Relaxed crystal structures

CsClF2 (I4/mcm), relaxed in r2SCAN+rVV10:
{"group": "I4/mcm", "cell": {"a": 6.792, "c": 7.729}, "sites": [["Cs", "4a", 0, 0, 0.25], ["Cl", "4d", 0, 0.5, 0], ["F", "8h", 0.1947, 0.6947, 0]]}

CsClF2 (R-3m), relaxed in r2SCAN+rVV10:
{"group": "R-3m", "cell": {"a": 5.459, "c": 9.771}, "sites": [["Cl", "3a", 0, 0, 0], ["Cs", "3b", 0, 0, 0.5], ["F", "6c", 0, 0, 0.1908]]}

CsTlF2 (C2/c), relaxed in r2SCAN+rVV10:
{"group": "C2/c", "cell": {"a": 8.394, "b": 8.279, "c": 6.737, "beta": 125.94}, "sites": [["Tl", "4e", 0, 0.1392, 0.25], ["Cs", "4e", 0, 0.6344, 0.25], ["F", "8f", 0.1933, 0.0656, 0.7313]]}

TlAgF2 (C2/c), relaxed in r2SCAN+rVV10:
{"group": "C2/c", "cell": {"a": 8.39, "b": 6.595, "c": 5.85, "beta": 126.25}, "sites": [["Tl", "4e", 0, 0.1919, 0.25], ["Ag", "4e", 0, 0.6159, 0.25], ["F", "8f", 0.1866, 0.0908, 0.7788]]}

NaTlF2 (C2/c), relaxed in r2SCAN+rVV10:
{"group": "C2/c", "cell": {"a": 7.835, "b": 7.094, "c": 6.452, "beta": 130.36}, "sites": [["Tl", "4e", 0, 0.1591, 0.25], ["Na", "4e", 0, 0.6577, 0.25], ["F", "8f", 0.2313, 0.1063, 0.8068]]}

TlHgF2 (I4/mmm), relaxed in r2SCAN+rVV10:
{"group": "I4/mmm", "cell": {"a": 3.589, "c": 23.472}, "sites": [["Hg", "4e", 0, 0, 0.0541], ["F", "4e", 0, 0, 0.1492], ["Tl", "4e", 0, 0, 0.3138], ["F", "4e", 0, 0, 0.4128]]}

TlHgF2 (C2/m), relaxed in r2SCAN+rVV10:
{"group": "C2/m", "cell": {"a": 11.436, "b": 4.955, "c": 5.353, "beta": 100.52}, "sites": [["Tl", "4i", 0.1236, 0, 0.3976], ["Hg", "4i", 0.3906, 0, 0.0292], ["F", "4i", 0.1937, 0, 0.9004], ["F", "4i", 0.3383, 0, 0.4377]]}

CsTlF2 (P21/m), relaxed in r2SCAN+rVV10:
{"group": "P2_1/m", "cell": {"a": 7.911, "b": 3.924, "c": 6.022, "beta": 87.5}, "sites": [["Tl", "2e", 0.8847, 0.25, 0.2602], ["F", "2e", 0.8878, 0.25, 0.8656], ["F", "2e", 0.354, 0.25, 0.7677], ["Cs", "2e", 0.3667, 0.25, 0.2566]]}

CsAgF2 (I4/mcm), relaxed in r2SCAN+rVV10:
{"group": "I4/mcm", "cell": {"a": 6.652, "c": 7.563}, "sites": [["Cs", "4a", 0, 0, 0.25], ["Ag", "4d", 0, 0.5, 0], ["F", "8h", 0.225, 0.725, 0]]}

TlHgF2 (P-1), relaxed in r2SCAN+rVV10:
{"group": "P-1", "cell": {"a": 6.826, "b": 3.751, "c": 7.153, "alpha": 92.17, "beta": 102.53, "gamma": 62.16}, "sites": [["Hg", "2i", 0.2137, 0.8513, 0.0685], ["F", "2i", 0.5721, 0.6665, 0.154], ["Tl", "2i", 0.2537, 0.0034, 0.5929], ["F", "2i", 0.6688, 0.6211, 0.6516]]}

TlHgF2 (P4/nmm), relaxed in r2SCAN+rVV10:
{"group": "P4/nmm", "origin": 2, "cell": {"a": 3.603, "c": 23.394}, "sites": [["Hg", "2c", 0.25, 0.25, 0.0635], ["Hg", "2c", 0.25, 0.25, 0.1718], ["Tl", "2c", 0.25, 0.25, 0.431], ["Tl", "2c", 0.25, 0.25, 0.6962], ["F", "2c", 0.25, 0.25, 0.9713], ["F", "2c", 0.25, 0.25, 0.267], ["F", "2c", 0.25, 0.25, 0.5346], ["F", "2c", 0.25, 0.25, 0.7953]]}

TlHgF2 (I4/mmm), relaxed in r2SCAN:
{"group": "I4/mmm", "cell": {"a": 3.651, "c": 23.823}, "sites": [["Hg", "4e", 0, 0, 0.0535], ["F", "4e", 0, 0, 0.1469], ["Tl", "4e", 0, 0, 0.3175], ["F", "4e", 0, 0, 0.4148]]}
